Ba2AuAlO4 (P4/mmm)

Ba2AuAlO4 was modelled from Ba2AuInO4 (P4/mmm; itself a constructed crystal) by replacing In by Al.

Method
Structure relaxed by r2SCAN in the program VASP. Also run on that structure: the hybrid HSE06 (VASP). Relaxed separately: PBEsol (Quantum ESPRESSO) and the machine-learned potential MACE-MPA-0.

Computing times, on virtual CPUs of a shared Intel Xeon server
Method | k-points | One run
r2SCAN (VASP) | 9×9×5 | not given
r2SCAN (GPAW) | 9×9×5 | 2.7 min on 8 CPUs
PBEsol (Quantum ESPRESSO) | 9×9×5 | not given
LAK (VASP) | 9×9×5 | not given
TASK (GPAW) | 9×9×5 | 3 min on 6 CPUs
DD-r2SCANH (VASP) | 5×5×3 | not given
HSE06 (VASP) | 8×8×6 | not given
HSE06+BSE (VASP) | 6×6×3 | not given
MACE-MPA-0 | n/a | under 1 s on 1 CPU
One run is the wall time to compute the 8-atom cell from scratch, at fixed geometry with those k-points, plus any analysis of its bands, orbitals and charges, which differs between methods. HSE06 (VASP) takes its exact exchange from every second k-point along each axis. One run of DD-r2SCANH (VASP) leaves out the run for its permittivity. The time of a method with +BSE in its name includes its semilocal bands and screening, but not the run whose gap it borrows.

A machine-learned potential finds that this structure, once disturbed, distorts and gains at least 14 meV per atom.

Structure
Tetragonal, P4/mmm (No. 123), with a = 3.914 Å, c = 8.130 Å
O 2e (0, 1/2, 1/2), 2h (1/2, 1/2, 0.248)
Al 1d (1/2, 1/2, 1/2)
Ba 2g (0, 0, 0.271)
Au 1c (1/2, 1/2, 0)

Ba has 8 O at 2.70 to 2.77 Å; Al has 6 O at 1.96 to 2.05 Å.

Properties
Band gap (eV): r2SCAN gives 2.20, HSE06 gives 2.98, PBEsol gives 1.85
Formation energy (eV/atom): r2SCAN gives −2.574, PBEsol gives −2.363, MACE-MPA-0 gives −2.382
Volume per atom (Å³): r2SCAN gives 15.57, PBEsol gives 15.34, MACE-MPA-0 gives 16.25
Bulk modulus (GPa): MACE-MPA-0 gives 93

In r2SCAN the gap is indirect; the valence edge is mainly O p; the conduction edge is mainly Au p and O p. Excitons were added by the Bethe-Salpeter equation (HSE06+BSE, in VASP), on r2SCAN bands moved rigidly to the gap of HSE06. In tests, such excitons' binding energies lay 10 to 90% above those of published calculations. The ions are held still. In a polar crystal their screening weakens the real binding, at times severalfold if it is well under 1 eV. In HSE06+BSE, the lowest direct exciton's binding energy is 0.56 eV. The binding energy counts from the smallest direct gap, and that exciton is dark or weak.

Stability
At 0 K, MACE-MPA-0 finds it unstable, with imaginary vibration at the zone centre (down to 75i cm⁻¹).